Relaxed structures: R-3m RbYS2(10-14) on P63/mmc WSe2(0001)

3 cells of RbYS2(10-14) on 11 of WSe2(0001), with [20-2-1] along [5-4-10]; the film is strained by +0.4% and −4.8% in the plane and +1.1% along its normal. The learned potential PET-MAD placed the film on the substrate, for up to three pairs of terminations. DFT then relaxed up to 6 Å on each side of the interface, with the rest of the substrate held and the rest of the film rigid, and the same atoms of each slab alone.

The interface (21 Rb, 42 S, 88 Se, 44 W and 21 Y atoms), relaxed in r2SCAN+rVV10:
216
Lattice="-1.6497 8.5719 0 -11.5476 -2.8573 0 0 0 60.48" pbc="T T F"
Se -9.892 -1.912 7.71
Se -11.541 0.946 7.71
Se -8.242 0.946 7.71
Se -4.943 0.946 7.71
Se -1.643 0.946 7.71
Se -9.892 3.803 7.71
Se -6.592 3.803 7.71
Se -3.293 3.803 7.71
Se -8.242 6.66 7.71
Se -4.943 6.66 7.71
Se -1.643 6.66 7.71
W -11.544 -0.959 9.373
W -8.245 -0.959 9.373
W -4.945 -0.959 9.373
W -9.894 1.898 9.373
W -6.595 1.898 9.373
W -3.296 1.898 9.373
W -11.544 4.755 9.373
W -8.245 4.755 9.373
W -4.945 4.755 9.373
W -1.646 4.755 9.373
W -3.296 7.613 9.373
Se -9.894 -1.912 11.034
Se -11.544 0.945 11.034
Se -8.245 0.945 11.034
Se -4.945 0.945 11.034
Se -1.646 0.945 11.034
Se -9.894 3.803 11.034
Se -6.595 3.802 11.034
Se -3.296 3.802 11.034
Se -8.245 6.66 11.034
Se -4.945 6.66 11.034
Se -1.646 6.66 11.034
Se -11.548 -0.952 14.35
Se -8.248 -0.952 14.35
Se -4.949 -0.952 14.35
Se -9.898 1.905 14.35
Se -6.599 1.905 14.35
Se -3.299 1.905 14.35
Se -11.548 4.762 14.35
Se -8.248 4.762 14.35
Se -4.949 4.762 14.35
Se -1.65 4.762 14.35
Se -3.299 7.619 14.35
W -9.898 -1.905 16.016
W -11.548 0.952 16.016
W -8.248 0.952 16.016
W -4.949 0.952 16.016
W -1.65 0.952 16.016
W -9.898 3.81 16.016
W -6.599 3.81 16.016
W -3.299 3.81 16.016
W -8.248 6.667 16.016
W -4.949 6.667 16.016
W -1.65 6.667 16.016
Se -11.548 -0.952 17.682
Se -8.248 -0.952 17.682
Se -4.949 -0.952 17.682
Se -9.898 1.905 17.682
Se -6.599 1.905 17.682
Se -3.299 1.905 17.682
Se -11.548 4.762 17.682
Se -8.248 4.762 17.682
Se -4.949 4.762 17.682
Se -1.65 4.762 17.682
Se -3.299 7.619 17.682
Se -9.898 -1.905 20.891
Se -11.548 0.952 20.891
Se -8.248 0.952 20.891
Se -4.949 0.952 20.891
Se -1.65 0.952 20.891
Se -9.898 3.81 20.891
Se -6.599 3.81 20.891
Se -3.299 3.81 20.891
Se -8.248 6.667 20.891
Se -4.949 6.667 20.891
Se -1.65 6.667 20.891
W -11.548 -0.952 22.558
W -8.248 -0.952 22.558
W -4.949 -0.952 22.558
W -9.898 1.905 22.558
W -6.599 1.905 22.558
W -3.299 1.905 22.558
W -11.548 4.762 22.558
W -8.248 4.762 22.558
W -4.949 4.762 22.558
W -1.65 4.762 22.558
W -3.299 7.619 22.558
Se -9.898 -1.905 24.224
Se -11.548 0.952 24.224
Se -8.248 0.952 24.224
Se -4.949 0.952 24.224
Se -1.65 0.952 24.224
Se -9.898 3.81 24.224
Se -6.599 3.81 24.224
Se -3.299 3.81 24.224
Se -8.248 6.667 24.224
Se -4.949 6.667 24.224
Se -1.65 6.667 24.224
Se -11.562 -0.945 27.497
Se -8.255 -0.946 27.484
Se -4.951 -0.938 27.501
Se -9.911 1.913 27.481
Se -6.6 1.918 27.498
Se -3.307 1.919 27.516
Se -11.558 4.772 27.483
Se -8.25 4.779 27.486
Se -4.956 4.781 27.508
Se -1.67 4.771 27.499
Se -3.309 7.634 27.505
W -8.263 0.959 29.146
W -9.903 3.822 29.142
W -9.903 -1.899 29.155
W -11.56 0.967 29.156
W -4.96 0.958 29.171
W -1.654 0.96 29.177
W -6.612 3.828 29.163
W -3.314 3.828 29.179
W -8.257 6.68 29.161
W -4.957 6.685 29.178
W -1.653 6.677 29.16
Se -11.539 -0.936 30.824
Se -8.258 -0.944 30.818
Se -4.965 -0.946 30.843
Se -9.907 1.923 30.81
Se -6.626 1.918 30.816
Se -3.312 1.917 30.839
Se -11.54 4.769 30.819
Se -8.266 4.778 30.827
Se -4.973 4.781 30.847
Se -1.656 4.777 30.838
Se -3.293 7.624 30.839
Rb -9.21 0.416 34.01
Rb -5.347 1.363 34.026
Rb -1.521 2.324 34.016
S -10.725 -2.619 34.101
S -6.86 -1.683 34.076
S -3.029 -0.733 34.096
S -11.569 2.421 34.535
S -7.721 3.359 34.537
Y -10.054 4.731 34.506
Y -6.199 5.667 34.505
Y -2.357 6.635 34.514
S -3.86 4.317 34.554
S -10.053 4.685 37.156
S -6.207 5.634 37.157
S -2.355 6.59 37.163
Rb -10.746 -1.852 37.306
Rb -6.897 -0.9 37.293
Rb -3.048 0.052 37.301
Y -11.571 2.365 37.305
Y -7.723 3.316 37.305
Y -3.873 4.27 37.311
S -9.251 1.061 37.542
S -5.402 2.013 37.544
S -1.551 2.967 37.543
S -11.597 2.467 40.083
S -7.748 3.419 40.083
S -3.898 4.372 40.083
Y -9.281 1.131 40.328
Y -5.432 2.083 40.328
Y -1.582 3.036 40.328
Rb -10.104 5.418 40.329
Rb -6.255 6.37 40.329
Rb -2.405 7.322 40.329
S -10.813 -1.157 40.574
S -6.963 -0.205 40.574
S -3.114 0.747 40.574
S -9.334 1.185 43.104
S -5.484 2.137 43.104
S -1.635 3.09 43.104
Y -10.867 -1.104 43.349
Y -7.018 -0.152 43.349
Y -3.169 0.801 43.349
Rb -11.69 3.183 43.349
Rb -7.841 4.135 43.349
Rb -3.991 5.088 43.349
S -10.199 6.132 43.595
S -6.35 7.085 43.595
S -2.501 8.037 43.595
S -10.92 -1.05 46.124
S -7.071 -0.098 46.124
S -3.221 0.855 46.124
Rb -9.427 1.901 46.37
Rb -5.578 2.853 46.37
Rb -1.728 3.805 46.37
Y -10.254 6.186 46.37
Y -6.404 7.138 46.37
Y -2.555 8.091 46.37
S -11.786 3.897 46.615
S -7.936 4.85 46.615
S -4.087 5.802 46.615
S -10.278 6.246 49.158
S -6.429 7.199 49.158
S -2.58 8.151 49.158
Rb -10.979 -0.371 49.428
Rb -7.13 0.581 49.428
Rb -3.281 1.533 49.428
Y -11.809 3.994 49.394
Y -7.959 4.946 49.394
Y -4.11 5.899 49.394
S -9.476 2.619 49.525
S -5.627 3.571 49.525
S -1.778 4.524 49.525
Y -9.478 2.559 52.172
Y -5.629 3.512 52.172
S -11.81 3.937 52.167
Y -1.78 4.464 52.172
S -7.96 4.89 52.167
S -4.111 5.842 52.167
S -11.02 0.411 52.651
S -7.171 1.363 52.651
S -3.322 2.316 52.651
Rb -8.654 -1.668 52.759
Rb -4.805 -0.715 52.759
Rb -0.955 0.237 52.759

The strained slab of R-3m RbYS2(10-14) alone (21 Rb, 42 S and 21 Y atoms), relaxed in r2SCAN+rVV10:
84
Lattice="-1.6497 8.5719 0 -11.5476 -2.8573 0 0 0 32" pbc="T T F"
Rb -9.222 0.428 6.605
Rb -5.372 1.38 6.62
Rb -1.528 2.33 6.588
S -10.718 -2.61 6.716
S -6.868 -1.659 6.718
S -3.018 -0.708 6.712
S -11.574 2.436 7.196
S -7.725 3.389 7.196
S -3.875 4.341 7.198
Y -10.057 4.761 7.195
Y -6.208 5.714 7.195
Y -2.358 6.667 7.196
S -10.059 4.703 9.834
S -6.209 5.657 9.834
S -2.36 6.609 9.834
Rb -10.747 -1.826 9.951
Rb -6.908 -0.882 9.955
Rb -3.052 0.075 9.952
Y -11.576 2.377 9.972
Y -7.726 3.33 9.972
Y -3.876 4.282 9.972
S -9.255 1.081 10.199
S -5.406 2.031 10.199
S -1.556 2.984 10.199
S -11.599 2.481 12.746
S -7.75 3.434 12.746
S -3.901 4.386 12.746
Y -9.284 1.145 12.992
Y -5.434 2.098 12.992
Y -1.585 3.05 12.992
Rb -10.106 5.432 12.992
Rb -6.257 6.384 12.992
Rb -2.408 7.337 12.992
S -10.815 -1.143 13.237
S -6.966 -0.191 13.237
S -3.117 0.762 13.237
S -9.336 1.199 15.767
S -5.487 2.152 15.767
S -1.638 3.104 15.767
Y -10.87 -1.09 16.012
Y -7.021 -0.137 16.012
Y -3.171 0.815 16.012
Rb -11.693 3.197 16.013
Rb -7.843 4.15 16.013
Rb -3.994 5.102 16.013
S -10.202 6.147 16.258
S -6.353 7.099 16.258
S -2.504 8.051 16.258
S -10.923 -1.036 18.788
S -7.073 -0.083 18.788
S -3.224 0.869 18.788
Rb -9.43 1.915 19.033
Rb -5.58 2.867 19.033
Rb -1.731 3.82 19.033
Y -10.256 6.2 19.033
Y -6.407 7.152 19.033
Y -2.558 8.105 19.033
S -11.788 3.912 19.278
S -7.939 4.864 19.278
S -4.09 5.817 19.278
S -10.281 6.26 21.821
S -6.431 7.213 21.821
S -2.582 8.165 21.821
Rb -10.982 -0.357 22.092
Rb -7.133 0.595 22.092
Rb -3.283 1.548 22.092
Y -11.811 4.008 22.057
Y -7.962 4.961 22.057
Y -4.113 5.913 22.057
S -9.479 2.633 22.188
S -5.63 3.586 22.188
S -1.781 4.538 22.188
Y -9.481 2.574 24.835
Y -5.632 3.526 24.835
S -11.812 3.952 24.83
Y -1.783 4.479 24.835
S -7.963 4.904 24.83
S -4.114 5.857 24.83
S -11.023 0.425 25.315
S -7.174 1.378 25.315
S -3.324 2.33 25.315
Rb -8.656 -1.653 25.422
Rb -4.807 -0.701 25.422
Rb -0.958 0.252 25.422
